Relaxed surfaces of Co3Cu5 (P4/mmm)

Miller indices refer to the conventional cell with roughly a = 2.5 Å, c = 14.2 Å. A slab's termination, or an adsorbate's site, needn't be the most stable one. Unless it was free, the lattice is the bulk crystal's, which may come from another functional.

A (001) slab (3 Co and 5 Cu atoms, net moment 5.3 μB), relaxed in r2SCAN with the first 4 atoms held:
8
Lattice="2.5088 0 0 0 2.5088 0 0 0 26.615" pbc="T T F"
Cu 1.254 1.254 10.681
Cu 0 0 12.485
Co 1.254 1.254 14.309
Co 0 0 16.015
Cu 1.254 1.254 7.115
Cu 0 0 8.867
Co 1.254 1.254 17.72
Cu 0 0 19.484

A (001) slab (3 Co and 5 Cu atoms, net moment 5.5 μB), relaxed in r2SCAN with the first 4 atoms held:
8
Lattice="2.5088 0 0 0 2.5088 0 0 0 26.6135" pbc="T T F"
Cu 0 0 10.68
Co 1.254 1.254 12.503
Co 0 0 14.209
Co 1.254 1.254 15.916
Cu 0 0 7.115
Cu 1.254 1.254 8.867
Cu 0 0 17.754
Cu 1.254 1.254 19.508

A (104) slab (15 Co and 25 Cu atoms, net moment 27.7 μB), relaxed in r2SCAN:
40
Lattice="2.5088 0 0 0 17.4527 0 0 0 22.4409" pbc="T T F"
Cu 0 2.846 7.129
Cu 1.254 5.059 7.091
Cu 0 7.274 7.078
Cu 1.254 9.482 7.082
Cu 0 11.68 7.109
Co 1.254 0.609 7.232
Co 1.254 13.876 7.241
Co 0 15.989 7.212
Cu 0 5.837 9.119
Cu 1.254 8.04 9.117
Cu 0 10.247 9.132
Cu 0 1.469 9.233
Cu 1.254 3.648 9.163
Co 1.254 12.477 9.188
Co 0 14.606 9.208
Co 1.254 16.708 9.183
Cu 0 4.399 11.22
Cu 1.254 6.585 11.167
Cu 0 8.792 11.172
Co 1.254 11.003 11.21
Co 0 13.125 11.22
Co 1.254 15.247 11.23
Cu 0 0.005 11.269
Cu 1.254 2.213 11.273
Cu 0 7.328 13.208
Co 0 11.644 13.233
Cu 1.254 0.757 13.324
Cu 0 2.96 13.322
Cu 1.254 5.149 13.277
Co 1.254 9.542 13.258
Co 1.254 13.773 13.252
Cu 0 16.003 13.309
Co 1.254 8.188 15.209
Co 0 10.261 15.229
Co 1.254 12.373 15.2
Cu 1.254 3.739 15.349
Cu 0 5.951 15.312
Cu 0 14.57 15.332
Cu 0 1.524 15.363
Cu 1.254 16.768 15.358

A (103) slab (30 Co and 50 Cu atoms, net moment 55.3 μB), relaxed in r2SCAN:
80
Lattice="2.5088 0 0 0 32.2824 0 0 0 25.237" pbc="T T F"
Co 0 32.204 7.329
Co 1.254 13.985 7.544
Co 1.254 30.161 7.533
Cu 0 11.792 7.597
Cu 0 27.985 7.698
Cu 1.254 9.618 7.856
Cu 1.254 25.82 7.943
Cu 0 7.448 8.145
Cu 0 23.641 8.19
Cu 1.254 5.277 8.438
Cu 1.254 21.453 8.449
Cu 0 3.101 8.705
Cu 0 19.263 8.721
Co 1.254 17.035 9.033
Co 1.254 0.956 9.059
Co 0 15.01 9.277
Co 0 31.148 9.408
Co 1.254 12.845 9.561
Co 1.254 29.041 9.662
Cu 0 10.64 9.792
Cu 0 26.832 9.892
Cu 1.254 8.459 10.071
Cu 1.254 24.643 10.132
Cu 0 6.287 10.366
Cu 0 22.462 10.384
Cu 1.254 4.113 10.657
Cu 1.254 20.292 10.658
Cu 0 18.125 10.941
Cu 0 1.963 11.001
Co 1.254 15.93 11.188
Co 1.254 32.057 11.292
Co 0 13.813 11.452
Co 0 29.941 11.59
Co 1.254 11.704 11.745
Co 1.254 27.842 11.869
Cu 0 9.493 12.001
Cu 0 25.637 12.084
Cu 1.254 7.312 12.307
Cu 1.254 23.456 12.342
Cu 0 5.146 12.618
Cu 0 21.287 12.618
Cu 1.254 2.98 12.93
Cu 1.254 19.119 12.895
Cu 0 0.799 13.236
Cu 0 16.937 13.153
Co 1.254 14.732 13.368
Co 1.254 30.87 13.492
Co 0 12.633 13.647
Co 0 28.762 13.785
Co 1.254 10.517 13.945
Co 1.254 26.644 14.049
Cu 0 8.329 14.236
Cu 0 24.449 14.296
Cu 1.254 6.179 14.58
Cu 1.254 22.283 14.579
Cu 0 4.005 14.871
Cu 0 20.112 14.853
Cu 1.254 17.931 15.105
Cu 1.254 1.832 15.166
Cu 0 15.743 15.344
Cu 0 31.935 15.445
Co 1.254 13.534 15.575
Co 1.254 29.73 15.676
Co 0 11.426 15.829
Co 0 27.564 15.96
Co 1.254 9.336 16.178
Co 1.254 25.54 16.204
Cu 0 7.191 16.532
Cu 0 23.311 16.516
Cu 1.254 5.014 16.799
Cu 1.254 21.122 16.788
Cu 0 18.933 17.047
Cu 0 2.844 17.092
Cu 1.254 16.754 17.294
Cu 1.254 0.673 17.381
Cu 0 14.589 17.539
Cu 0 30.783 17.64
Co 1.254 12.413 17.704
Co 1.254 28.589 17.693
Co 0 10.371 17.908

A (102) slab (15 Co and 25 Cu atoms, net moment 27.5 μB), relaxed in r2SCAN:
40
Lattice="2.5088 0 0 0 15.1349 0 0 0 25.9484" pbc="T T F"
Cu 0 10.159 7.192
Cu 1.254 8.046 7.665
Co 1.254 0.209 7.799
Cu 0 5.947 8.237
Co 0 13.372 8.287
Cu 1.254 3.846 8.795
Co 1.254 11.42 8.903
Cu 0 1.742 9.331
Cu 0 9.278 9.471
Cu 1.254 7.177 10.031
Co 1.254 14.693 9.998
Cu 0 5.067 10.598
Co 0 12.649 10.62
Cu 1.254 2.958 11.168
Co 1.254 10.615 11.233
Cu 0 0.858 11.763
Cu 0 8.467 11.814
Cu 1.254 6.348 12.395
Co 1.254 13.848 12.354
Cu 0 4.24 12.974
Co 0 11.808 12.974
Cu 1.254 2.133 13.553
Co 1.254 9.768 13.595
Cu 0 0.014 14.134
Cu 0 7.623 14.186
Co 1.254 13.001 14.715
Cu 1.254 5.523 14.78
Co 0 10.967 15.329
Cu 0 3.413 15.35
Cu 1.254 1.304 15.918
Co 1.254 8.923 15.95
Cu 0 14.338 16.477
Cu 0 6.739 16.617
Co 1.254 12.195 17.045
Cu 1.254 4.635 17.154
Cu 0 2.534 17.711
Co 0 10.243 17.661
Co 1.254 8.272 18.149
Cu 1.254 0.435 18.284
Cu 0 13.456 18.756
